Relaxed structures: I-42m Cu2CdGeSe4(001) on Fm-3m Rb2Te(110)

3 cells of Cu2CdGeSe4(001) on 2 of Rb2Te(110), with [010] along [1-10]; the film is strained by +4.3% and −1.7% in the plane and −1.8% along its normal. The learned potential PET-MAD placed the film on the substrate, for up to three pairs of terminations. DFT then relaxed up to 6 Å on each side of the interface, with the rest of the substrate held and the rest of the film rigid, and the same atoms of each slab alone.

The interface (12 Cd, 24 Cu, 12 Ge, 24 Rb, 48 Se and 12 Te atoms), relaxed in r2SCAN+rVV10:
132
Lattice="6.0023 0 0 0 16.9769 0 0 0 50.4" pbc="T T F"
Rb 5.997 2.265 6.676
Rb 5.995 6.221 6.677
Rb 5.997 10.753 6.676
Rb 5.995 14.709 6.677
Te 2.992 4.243 6.806
Te 2.992 12.732 6.806
Te 5.994 -0.001 9.573
Te 5.994 8.488 9.573
Rb 2.998 2.107 9.699
Rb 2.999 6.378 9.696
Rb 2.998 10.596 9.699
Rb 2.999 14.866 9.696
Rb 0 2.122 12.651
Te 3.001 4.244 12.651
Rb 0 6.366 12.651
Rb 0 10.611 12.651
Te 3.001 12.733 12.651
Rb 0 14.855 12.651
Te 0 0 15.652
Rb 3.001 2.122 15.652
Rb 3.001 6.366 15.652
Te 0 8.489 15.652
Rb 3.001 10.611 15.652
Rb 3.001 14.855 15.652
Rb 0.052 2.161 18.59
Rb 5.925 6.322 18.582
Rb 5.917 10.672 18.562
Rb 0.049 14.802 18.57
Te 2.988 4.243 18.682
Te 2.982 12.736 18.694
Te 5.422 8.569 21.357
Te 0.53 16.893 21.373
Rb 3.405 2.102 21.688
Rb 2.543 6.387 21.692
Rb 2.419 10.634 21.75
Rb 3.542 14.823 21.762
Cu 0.29 1.043 23.588
Cu 5.653 7.472 23.588
Se 4.263 0.137 24.451
Se 1.593 2.764 24.521
Se 4.345 5.754 24.526
Se 1.677 8.378 24.454
Se 4.226 11.347 24.525
Cu 5.965 12.749 24.485
Se 1.705 14.146 24.523
Cd 0.001 9.8 25.932
Cd 5.927 15.683 25.934
Ge 2.942 1.422 25.982
Cd 5.966 4.252 26.019
Ge 2.989 7.088 25.986
Ge 2.962 12.744 26.043
Se 1.57 0.109 27.479
Se 4.315 2.729 27.469
Se 1.612 5.781 27.469
Se 4.358 8.403 27.483
Se 1.567 11.41 27.465
Se 4.358 14.078 27.466
Cu 5.955 1.435 28.655
Cu 2.964 4.256 28.742
Cu 5.975 7.074 28.656
Cu 2.963 9.912 28.737
Cu 5.964 12.744 28.659
Cu 2.963 15.578 28.737
Se 1.335 2.944 29.928
Se 4.593 5.567 29.929
Se 1.335 8.603 29.928
Se 4.593 11.226 29.929
Se 1.335 14.262 29.928
Se 4.593 16.885 29.929
Cd 2.96 1.423 31.406
Ge 5.965 4.253 31.408
Cd 2.96 7.082 31.406
Ge 5.965 9.912 31.408
Cd 2.96 12.741 31.406
Ge 5.965 15.571 31.408
Se 4.586 2.942 32.88
Se 1.331 5.569 32.883
Se 4.586 8.601 32.88
Se 1.331 11.228 32.883
Se 4.586 14.26 32.88
Se 1.331 16.887 32.883
Cu 5.96 1.429 34.149
Cu 2.961 4.258 34.085
Cu 5.96 7.088 34.149
Cu 2.961 9.917 34.085
Cu 5.96 12.747 34.149
Cu 2.961 15.576 34.085
Se 4.336 0.114 35.348
Se 1.592 2.737 35.349
Se 4.336 5.773 35.348
Se 1.592 8.396 35.349
Se 4.336 11.432 35.348
Se 1.592 14.055 35.349
Ge 2.964 1.424 36.828
Cd 5.962 4.252 36.826
Ge 2.964 7.083 36.828
Cd 5.962 9.911 36.826
Ge 2.964 12.742 36.828
Cd 5.962 15.57 36.826
Se 1.585 0.112 38.3
Se 4.332 2.74 38.302
Se 1.585 5.771 38.3
Se 4.332 8.399 38.302
Se 1.585 11.43 38.3
Se 4.332 14.058 38.302
Cu 5.962 1.429 39.505
Cu 5.962 7.088 39.505
Cu 5.962 12.747 39.505
Cu 2.959 4.259 39.569
Cu 2.959 9.918 39.569
Cu 2.959 15.577 39.569
Se 1.342 2.943 40.755
Se 4.585 5.568 40.752
Se 1.342 8.602 40.755
Se 4.585 11.227 40.752
Se 1.342 14.261 40.755
Se 4.585 16.886 40.752
Ge 5.964 4.257 42.229
Ge 5.964 9.916 42.229
Ge 5.964 15.575 42.229
Cd 2.966 1.428 42.289
Cd 2.966 7.087 42.289
Cd 2.966 12.746 42.289
Se 4.727 2.866 43.736
Cu 2.968 4.258 43.718
Se 1.206 5.643 43.734
Se 4.727 8.525 43.736
Cu 2.968 9.917 43.718
Se 1.206 11.302 43.734
Se 4.727 14.184 43.736
Cu 2.968 15.576 43.718
Se 1.206 16.96 43.734

The strained slab of I-42m Cu2CdGeSe4(001) alone (12 Cd, 24 Cu, 12 Ge and 48 Se atoms), relaxed in r2SCAN+rVV10:
96
Lattice="6.0023 0 0 0 16.9769 0 0 0 33.6" pbc="T T F"
Se 4.206 0.038 7.168
Cu 5.964 1.432 7.166
Se 1.724 2.818 7.169
Se 4.205 5.697 7.168
Cu 5.963 7.091 7.166
Se 1.724 8.477 7.169
Se 4.205 11.356 7.168
Cu 5.963 12.75 7.166
Se 1.724 14.136 7.169
Cd 5.962 4.253 8.633
Cd 5.961 9.912 8.633
Cd 5.962 15.571 8.633
Ge 2.962 1.425 8.686
Ge 2.961 7.084 8.686
Ge 2.961 12.743 8.686
Se 1.584 0.111 10.159
Se 4.337 2.74 10.161
Se 1.584 5.77 10.159
Se 4.337 8.399 10.161
Se 1.584 11.428 10.159
Se 4.337 14.057 10.161
Cu 5.962 1.424 11.34
Cu 5.962 7.084 11.34
Cu 5.962 12.742 11.34
Cu 2.961 4.255 11.425
Cu 2.961 9.915 11.426
Cu 2.961 15.573 11.425
Se 1.332 2.943 12.612
Se 4.591 5.566 12.613
Se 1.332 8.601 12.612
Se 4.591 11.225 12.613
Se 1.332 14.261 12.612
Se 4.591 16.884 12.613
Cd 2.958 1.422 14.09
Ge 5.962 4.252 14.092
Cd 2.958 7.08 14.09
Ge 5.962 9.911 14.092
Cd 2.958 12.739 14.09
Ge 5.962 15.57 14.092
Se 4.584 2.941 15.564
Se 1.328 5.568 15.566
Se 4.584 8.6 15.564
Se 1.328 11.227 15.566
Se 4.584 14.259 15.564
Se 1.328 16.886 15.566
Cu 5.958 1.428 16.833
Cu 2.958 4.257 16.769
Cu 5.958 7.087 16.833
Cu 2.958 9.916 16.769
Cu 5.958 12.746 16.833
Cu 2.958 15.575 16.769
Se 4.333 0.113 18.032
Se 1.59 2.736 18.033
Se 4.333 5.772 18.032
Se 1.59 8.395 18.033
Se 4.333 11.431 18.032
Se 1.59 14.054 18.033
Ge 2.961 1.423 19.512
Cd 5.959 4.251 19.51
Ge 2.961 7.082 19.512
Cd 5.959 9.91 19.51
Ge 2.961 12.741 19.512
Cd 5.959 15.569 19.51
Se 1.583 0.111 20.984
Se 4.329 2.739 20.986
Se 1.583 5.77 20.984
Se 4.329 8.398 20.986
Se 1.583 11.429 20.984
Se 4.329 14.057 20.986
Cu 5.959 1.428 22.188
Cu 5.959 7.087 22.188
Cu 5.959 12.746 22.188
Cu 2.957 4.258 22.253
Cu 2.957 9.917 22.253
Cu 2.957 15.576 22.253
Se 1.339 2.942 23.439
Se 4.583 5.567 23.436
Se 1.339 8.601 23.439
Se 4.583 11.226 23.436
Se 1.339 14.26 23.439
Se 4.583 16.885 23.436
Ge 5.962 4.256 24.913
Ge 5.962 9.915 24.913
Ge 5.962 15.574 24.913
Cd 2.963 1.427 24.973
Cd 2.963 7.086 24.973
Cd 2.963 12.745 24.973
Se 4.724 2.865 26.42
Cu 2.966 4.257 26.402
Se 1.203 5.641 26.418
Se 4.724 8.524 26.42
Cu 2.966 9.916 26.402
Se 1.203 11.3 26.418
Se 4.724 14.183 26.42
Cu 2.966 15.575 26.402
Se 1.203 16.959 26.418
